Relaxed surfaces of FeMo2B2 (P4/mbm)

Miller indices refer to the conventional cell with roughly a = 5.8 Å, c = 3.1 Å. A slab's termination, or an adsorbate's site, needn't be the most stable one. Unless it was free, the lattice is the bulk crystal's, which may come from another functional.

A (201) slab (16 B, 8 Fe and 16 Mo atoms), relaxed in RPBE:
40
Lattice="5.8171 0 0 0 8.5938 0 0 0 21.9606" pbc="T T F"
B 0.709 0.835 7.365
B 2.199 5.132 7.365
Mo 1.834 2.861 7.602
Mo 1.074 7.158 7.602
Fe 2.888 0.468 7.834
Fe 0.02 4.765 7.834
B 3.638 4.293 7.905
B 5.087 8.59 7.904
Mo 4.828 2.28 8.104
Mo 3.898 6.577 8.104
B 0.671 3.137 9.47
B 2.238 7.433 9.47
Mo 1.026 0.81 9.637
Mo 1.882 5.107 9.637
Fe 2.907 2.674 9.883
Fe 0.002 6.971 9.883
Mo 3.958 0.258 10.194
Mo 4.767 4.555 10.194
B 5.163 2.261 10.365
B 3.562 6.558 10.365
B 2.255 1.144 11.595
B 0.654 5.441 11.595
Mo 1.05 3.148 11.767
Mo 1.858 7.445 11.767
Fe 5.815 0.732 12.077
Fe 2.91 5.029 12.077
Mo 3.935 2.595 12.324
Mo 4.791 6.892 12.323
B 3.579 0.269 12.491
B 5.146 4.566 12.491
Mo 1.919 1.126 13.857
Mo 0.989 5.423 13.857
Fe 5.797 2.938 14.127
B 2.179 3.41 14.056
Fe 2.929 7.235 14.126
B 0.73 7.707 14.056
Mo 4.742 0.545 14.359
Mo 3.983 4.842 14.359
B 3.618 2.571 14.595
B 5.107 6.868 14.595

A (201) slab with C added as an adsorbate (32 B, 1 C, 16 Fe and 32 Mo atoms, net moment 0.6 μB), relaxed in RPBE with the first 40 atoms held:
81
Lattice="5.8171 8.5938 0 -5.8171 8.5938 0 0 0 21.9606" pbc="T T F"
B 2.199 5.132 6.115
B -5.108 9.429 6.115
B 0.709 9.429 6.115
B 2.199 13.725 6.115
Mo 1.834 2.861 6.352
Mo -4.743 7.158 6.352
Mo 1.074 7.158 6.352
Mo 1.834 11.455 6.352
Fe 0.02 4.765 6.584
Fe -2.929 9.062 6.584
Fe 2.888 9.062 6.584
Fe 0.02 13.359 6.584
B -2.179 4.293 6.655
B -0.73 8.59 6.654
B 5.087 8.59 6.654
B -2.179 12.887 6.655
Mo -0.989 2.28 6.854
Mo -1.92 6.577 6.854
Mo 3.898 6.577 6.854
Mo -0.989 10.873 6.854
B 0.671 3.137 8.22
B -3.58 7.433 8.22
B 2.238 7.433 8.22
B 0.671 11.73 8.22
Mo 1.882 5.107 8.387
Mo -4.791 9.404 8.387
Mo 1.026 9.404 8.387
Mo 1.882 13.701 8.387
Fe 0.002 6.971 8.633
Fe -2.91 11.268 8.633
Fe 2.907 11.268 8.633
Fe 0.002 15.565 8.633
Mo -1.05 4.555 8.944
Mo -1.859 8.852 8.944
Mo 3.958 8.852 8.944
Mo -1.05 13.148 8.944
B -0.654 2.261 9.115
B -2.255 6.558 9.115
B 3.562 6.558 9.115
B -0.654 10.855 9.115
B 0.644 5.452 10.341
B -3.553 9.736 10.333
B 2.26 9.733 10.341
B 0.654 14.035 10.337
Mo 1.054 3.148 10.51
Mo -3.941 7.444 10.542
Mo 1.865 7.437 10.519
Mo 1.05 11.736 10.511
Fe -0.01 0.715 10.806
Fe -2.904 5.002 10.8
Fe 2.91 5.017 10.846
Fe 0.011 9.311 10.776
Mo -1.046 6.898 11.089
Mo -1.888 11.174 11.101
Mo 3.94 11.184 11.066
Mo -1.023 15.481 11.068
B -0.675 4.572 11.233
B 3.581 8.857 11.232
B -0.664 13.154 11.245
B -2.234 8.874 11.265
Mo 0.975 5.431 12.599
Mo 1.932 9.713 12.6
Mo 1.009 14.027 12.588
B 2.189 3.467 12.696
Mo -3.93 9.741 12.66
B -5.117 7.708 12.757
B 0.771 7.697 12.838
B 2.187 12.006 12.788
Fe -0.037 2.951 12.858
Fe 2.942 7.215 12.869
Fe 0.003 11.543 12.85
Fe -2.886 7.275 13.005
Mo -1.838 4.854 13.098
Mo 4.723 9.145 13.103
Mo -1.023 9.151 13.145
Mo -1.805 13.434 13.127
B -0.677 6.862 13.348
B 3.624 11.175 13.339
B -0.708 15.463 13.34
B -2.254 11.182 13.479
C -2.619 9.733 14.158

A (201) slab with C added as an adsorbate (32 B, 1 C, 16 Fe and 32 Mo atoms, net moment 0.9 μB), relaxed in RPBE with the first 40 atoms held:
81
Lattice="5.8171 8.5938 0 -5.8171 8.5938 0 0 0 21.9606" pbc="T T F"
B 2.199 5.132 6.115
B -5.108 9.429 6.115
B 0.709 9.429 6.115
B 2.199 13.725 6.115
Mo 1.834 2.861 6.352
Mo -4.743 7.158 6.352
Mo 1.074 7.158 6.352
Mo 1.834 11.455 6.352
Fe 0.02 4.765 6.584
Fe -2.929 9.062 6.584
Fe 2.888 9.062 6.584
Fe 0.02 13.359 6.584
B -2.179 4.293 6.655
B -0.73 8.59 6.654
B 5.087 8.59 6.654
B -2.179 12.887 6.655
Mo -0.989 2.28 6.854
Mo -1.92 6.577 6.854
Mo 3.898 6.577 6.854
Mo -0.989 10.873 6.854
B 0.671 3.137 8.22
B -3.58 7.433 8.22
B 2.238 7.433 8.22
B 0.671 11.73 8.22
Mo 1.882 5.107 8.387
Mo -4.791 9.404 8.387
Mo 1.026 9.404 8.387
Mo 1.882 13.701 8.387
Fe 0.002 6.971 8.633
Fe -2.91 11.268 8.633
Fe 2.907 11.268 8.633
Fe 0.002 15.565 8.633
Mo -1.05 4.555 8.944
Mo -1.859 8.852 8.944
Mo 3.958 8.852 8.944
Mo -1.05 13.148 8.944
B -0.654 2.261 9.115
B -2.255 6.558 9.115
B 3.562 6.558 9.115
B -0.654 10.855 9.115
B 0.648 5.451 10.331
B -3.559 9.737 10.338
B 2.263 9.753 10.338
B 0.645 14.036 10.334
Mo 1.041 3.142 10.509
Mo -3.974 7.445 10.482
Mo 1.871 7.448 10.516
Mo 1.049 11.747 10.517
Fe -0.008 0.73 10.82
Fe -2.9 5.034 10.85
Fe 2.936 4.988 10.768
Fe -0.002 9.328 10.865
Mo -1.037 6.893 11.117
Mo -1.879 11.174 11.082
Mo 3.947 11.213 11.075
Mo -1.039 15.489 11.066
B 3.588 8.88 11.232
B -0.684 13.155 11.228
B -0.654 4.584 11.26
B -2.257 8.847 11.263
Mo 1.099 5.397 12.564
Mo -3.941 9.727 12.583
Mo 1.963 9.772 12.598
Mo 0.939 14.038 12.587
B -5.207 7.744 12.748
B 0.834 7.756 12.664
B 2.219 12.073 12.741
B 2.194 3.381 12.843
Fe -0.006 2.985 12.895
Fe -3.171 7.295 12.89
Fe 2.963 7.264 12.871
Fe -0.016 11.501 12.868
Mo 4.707 9.18 13.123
Mo -1.852 13.425 13.1
Mo -1.782 4.975 13.171
Mo -1.135 9.011 13.171
B -2.18 11.13 13.345
B 3.638 11.241 13.352
B -0.779 15.474 13.353
B -0.294 6.804 13.51
C -1.721 7.025 13.931

A (201) slab with C added as an adsorbate (32 B, 1 C, 16 Fe and 32 Mo atoms, net moment 0.3 μB), relaxed in RPBE with the first 40 atoms held:
81
Lattice="5.8171 8.5938 0 -5.8171 8.5938 0 0 0 21.9606" pbc="T T F"
B 2.199 5.132 6.115
B -5.108 9.429 6.115
B 0.709 9.429 6.115
B 2.199 13.725 6.115
Mo 1.834 2.861 6.352
Mo -4.743 7.158 6.352
Mo 1.074 7.158 6.352
Mo 1.834 11.455 6.352
Fe 0.02 4.765 6.584
Fe -2.929 9.062 6.584
Fe 2.888 9.062 6.584
Fe 0.02 13.359 6.584
B -2.179 4.293 6.655
B -0.73 8.59 6.654
B 5.087 8.59 6.654
B -2.179 12.887 6.655
Mo -0.989 2.28 6.854
Mo -1.92 6.577 6.854
Mo 3.898 6.577 6.854
Mo -0.989 10.873 6.854
B 0.671 3.137 8.22
B -3.58 7.433 8.22
B 2.238 7.433 8.22
B 0.671 11.73 8.22
Mo 1.882 5.107 8.387
Mo -4.791 9.404 8.387
Mo 1.026 9.404 8.387
Mo 1.882 13.701 8.387
Fe 0.002 6.971 8.633
Fe -2.91 11.268 8.633
Fe 2.907 11.268 8.633
Fe 0.002 15.565 8.633
Mo -1.05 4.555 8.944
Mo -1.859 8.852 8.944
Mo 3.958 8.852 8.944
Mo -1.05 13.148 8.944
B -0.654 2.261 9.115
B -2.255 6.558 9.115
B 3.562 6.558 9.115
B -0.654 10.855 9.115
B 0.666 5.444 10.342
B -3.56 9.737 10.338
B 2.259 9.737 10.34
B 0.652 14.042 10.34
Mo 1.048 3.154 10.523
Mo -3.956 7.443 10.515
Mo 1.868 7.44 10.538
Mo 1.048 11.742 10.518
Fe -0.007 0.726 10.81
Fe -2.916 5.035 10.83
Fe 2.918 4.999 10.814
Fe 0.003 9.318 10.833
Mo -1 6.877 11.078
Mo -1.878 11.193 11.072
Mo 3.933 11.197 11.067
Mo -1.041 15.479 11.084
B -0.682 4.558 11.234
B -2.232 8.859 11.233
B -0.665 13.165 11.232
B 3.578 8.868 11.25
Mo -3.888 9.71 12.595
Mo 1.92 9.752 12.596
Mo 0.96 14.021 12.612
B 2.182 3.346 12.718
Mo 1.018 5.44 12.696
B 0.68 7.768 12.712
B -5.061 7.719 12.82
B 2.182 12.024 12.806
Fe -0.022 2.961 12.86
Fe -2.884 7.232 12.854
Fe -0.017 11.527 12.873
Fe 2.951 7.327 12.974
Mo -1.826 4.856 13.103
Mo -1.101 9.142 13.113
Mo 4.772 9.174 13.098
Mo -1.878 13.44 13.173
B -0.728 6.891 13.344
B -2.192 11.168 13.346
B 3.617 11.179 13.337
B -0.679 15.503 13.324
C 2.458 5.881 14.007

A (201) slab with O added as an adsorbate (32 B, 16 Fe, 32 Mo and 1 O atoms, net moment 0.2 μB), relaxed in RPBE with the first 40 atoms held:
81
Lattice="5.8171 8.5938 0 -5.8171 8.5938 0 0 0 21.9606" pbc="T T F"
B 2.199 5.132 6.115
B -5.108 9.429 6.115
B 0.709 9.429 6.115
B 2.199 13.725 6.115
Mo 1.834 2.861 6.352
Mo -4.743 7.158 6.352
Mo 1.074 7.158 6.352
Mo 1.834 11.455 6.352
Fe 0.02 4.765 6.584
Fe -2.929 9.062 6.584
Fe 2.888 9.062 6.584
Fe 0.02 13.359 6.584
B -2.179 4.293 6.655
B -0.73 8.59 6.654
B 5.087 8.59 6.654
B -2.179 12.887 6.655
Mo -0.989 2.28 6.854
Mo -1.92 6.577 6.854
Mo 3.898 6.577 6.854
Mo -0.989 10.873 6.854
B 0.671 3.137 8.22
B -3.58 7.433 8.22
B 2.238 7.433 8.22
B 0.671 11.73 8.22
Mo 1.882 5.107 8.387
Mo -4.791 9.404 8.387
Mo 1.026 9.404 8.387
Mo 1.882 13.701 8.387
Fe 0.002 6.971 8.633
Fe -2.91 11.268 8.633
Fe 2.907 11.268 8.633
Fe 0.002 15.565 8.633
Mo -1.05 4.555 8.944
Mo -1.859 8.852 8.944
Mo 3.958 8.852 8.944
Mo -1.05 13.148 8.944
B -0.654 2.261 9.115
B -2.255 6.558 9.115
B 3.562 6.558 9.115
B -0.654 10.855 9.115
B 0.65 5.448 10.337
B -3.554 9.736 10.344
B 2.258 9.739 10.342
B 0.651 14.041 10.34
Mo 1.051 3.143 10.511
Mo -3.956 7.448 10.518
Mo 1.865 7.447 10.517
Mo 1.057 11.747 10.507
Fe 0.003 0.73 10.83
Fe -2.905 5.034 10.829
Fe 2.909 5.018 10.829
Fe 0.001 9.336 10.828
Mo -1.025 6.903 11.072
Mo -1.877 11.193 11.105
Mo 3.936 11.19 11.071
Mo -1.029 15.489 11.073
B -0.671 4.569 11.232
B 3.583 8.866 11.238
B -0.668 13.161 11.239
B -2.233 8.867 11.259
B 2.196 3.473 12.649
Mo 0.981 5.441 12.592
Mo -3.909 9.72 12.595
Mo 1.916 9.72 12.603
Mo 0.985 14.014 12.601
B -5.079 7.707 12.812
B 0.737 7.709 12.798
Fe 0.004 11.535 12.842
B 2.193 12.006 12.794
Fe -0.013 2.942 12.872
Fe -2.892 7.185 12.869
Fe 2.934 7.253 12.883
Mo -1.819 4.831 13.106
Mo -1.048 9.106 13.147
Mo 4.747 9.145 13.106
Mo -1.82 13.457 13.119
B -0.699 6.863 13.339
B 3.625 11.162 13.345
B -0.702 15.468 13.343
B -2.205 11.268 13.524
O -2.505 10.126 14.297

A (201) slab with O added as an adsorbate (32 B, 16 Fe, 32 Mo and 1 O atoms, net moment 0.2 μB), relaxed in RPBE with the first 40 atoms held:
81
Lattice="5.8171 8.5938 0 -5.8171 8.5938 0 0 0 21.9606" pbc="T T F"
B 2.199 5.132 6.115
B -5.108 9.429 6.115
B 0.709 9.429 6.115
B 2.199 13.725 6.115
Mo 1.834 2.861 6.352
Mo -4.743 7.158 6.352
Mo 1.074 7.158 6.352
Mo 1.834 11.455 6.352
Fe 0.02 4.765 6.584
Fe -2.929 9.062 6.584
Fe 2.888 9.062 6.584
Fe 0.02 13.359 6.584
B -2.179 4.293 6.655
B -0.73 8.59 6.654
B 5.087 8.59 6.654
B -2.179 12.887 6.655
Mo -0.989 2.28 6.854
Mo -1.92 6.577 6.854
Mo 3.898 6.577 6.854
Mo -0.989 10.873 6.854
B 0.671 3.137 8.22
B -3.58 7.433 8.22
B 2.238 7.433 8.22
B 0.671 11.73 8.22
Mo 1.882 5.107 8.387
Mo -4.791 9.404 8.387
Mo 1.026 9.404 8.387
Mo 1.882 13.701 8.387
Fe 0.002 6.971 8.633
Fe -2.91 11.268 8.633
Fe 2.907 11.268 8.633
Fe 0.002 15.565 8.633
Mo -1.05 4.555 8.944
Mo -1.859 8.852 8.944
Mo 3.958 8.852 8.944
Mo -1.05 13.148 8.944
B -0.654 2.261 9.115
B -2.255 6.558 9.115
B 3.562 6.558 9.115
B -0.654 10.855 9.115
B 0.661 5.446 10.342
B -3.56 9.739 10.336
B 2.263 9.74 10.341
B 0.651 14.04 10.342
Mo 1.046 3.154 10.518
Mo -3.955 7.444 10.515
Mo 1.866 7.442 10.532
Mo 1.049 11.742 10.518
Fe -0.004 0.724 10.808
Fe -2.91 5.038 10.84
Fe 2.912 5.013 10.812
Fe 0.006 9.326 10.835
Mo -1.004 6.886 11.078
Mo -1.878 11.195 11.072
Mo 3.94 11.196 11.071
Mo -1.045 15.48 11.087
B -0.675 4.565 11.232
B -2.235 8.865 11.233
B -0.665 13.162 11.228
B 3.578 8.865 11.252
Mo -3.895 9.71 12.59
Mo 1.923 9.752 12.596
Mo 0.947 14.017 12.611
B 2.181 3.356 12.681
Mo 1.006 5.455 12.68
B 0.68 7.774 12.716
B -5.062 7.719 12.81
B 2.18 12.028 12.81
Fe -0.024 2.963 12.876
Fe -2.885 7.229 12.863
Fe -0.035 11.557 12.879
Fe 2.926 7.278 12.978
Mo -1.808 4.855 13.108
Mo -1.109 9.154 13.111
Mo 4.77 9.168 13.095
Mo -1.899 13.465 13.136
B -0.714 6.898 13.346
B -2.203 11.188 13.339
B 3.615 11.181 13.343
B -0.683 15.513 13.33
O 2.415 5.812 14.12

A (201) slab (32 B, 16 Fe and 32 Mo atoms), relaxed in RPBE with the first 40 atoms held:
80
Lattice="5.8171 8.5938 0 -5.8171 8.5938 0 0 0 21.9606" pbc="T T F"
B 2.199 5.132 6.115
B -5.108 9.429 6.115
B 0.709 9.429 6.115
B 2.199 13.725 6.115
Mo 1.834 2.861 6.352
Mo -4.743 7.158 6.352
Mo 1.074 7.158 6.352
Mo 1.834 11.455 6.352
Fe 0.02 4.765 6.584
Fe -2.929 9.062 6.584
Fe 2.888 9.062 6.584
Fe 0.02 13.359 6.584
B -2.179 4.293 6.655
B -0.73 8.59 6.654
B 5.087 8.59 6.654
B -2.179 12.887 6.655
Mo -0.989 2.28 6.854
Mo -1.92 6.577 6.854
Mo 3.898 6.577 6.854
Mo -0.989 10.873 6.854
B 0.671 3.137 8.22
B -3.58 7.433 8.22
B 2.238 7.433 8.22
B 0.671 11.73 8.22
Mo 1.882 5.107 8.387
Mo -4.791 9.404 8.387
Mo 1.026 9.404 8.387
Mo 1.882 13.701 8.387
Fe 0.002 6.971 8.633
Fe -2.91 11.268 8.633
Fe 2.907 11.268 8.633
Fe 0.002 15.565 8.633
Mo -1.05 4.555 8.944
Mo -1.859 8.852 8.944
Mo 3.958 8.852 8.944
Mo -1.05 13.148 8.944
B -0.654 2.261 9.115
B -2.255 6.558 9.115
B 3.562 6.558 9.115
B -0.654 10.855 9.115
B 0.653 5.441 10.345
B -3.561 9.739 10.344
B 2.255 9.738 10.345
B 0.653 14.036 10.345
Mo 1.051 3.148 10.516
Mo -3.959 7.446 10.516
Mo 1.858 7.445 10.516
Mo 1.051 11.742 10.516
Fe -0.002 0.734 10.828
Fe -2.907 5.031 10.829
Fe 2.91 5.029 10.827
Fe -0.002 9.327 10.827
Mo -1.024 6.893 11.074
Mo -1.883 11.19 11.073
Mo 3.933 11.19 11.073
Mo -1.026 15.487 11.073
B -0.671 4.566 11.239
B -2.237 8.863 11.24
B 3.578 8.863 11.24
B -0.67 13.16 11.239
Mo 0.989 5.422 12.606
Mo -3.897 9.719 12.606
Mo 1.918 9.72 12.606
Mo 0.988 14.017 12.606
B 2.179 3.409 12.805
B -5.088 7.706 12.806
B 0.73 7.706 12.807
B 2.178 12.004 12.806
Fe -0.021 2.937 12.875
Fe -2.888 7.235 12.875
Fe 2.929 7.235 12.876
Fe -0.022 11.532 12.874
Mo -1.832 4.842 13.108
Mo -1.075 9.139 13.107
Mo 4.742 9.139 13.108
Mo -1.834 13.436 13.106
B -0.71 6.868 13.345
B -2.198 11.165 13.344
B 3.618 11.165 13.345
B -0.71 15.462 13.345
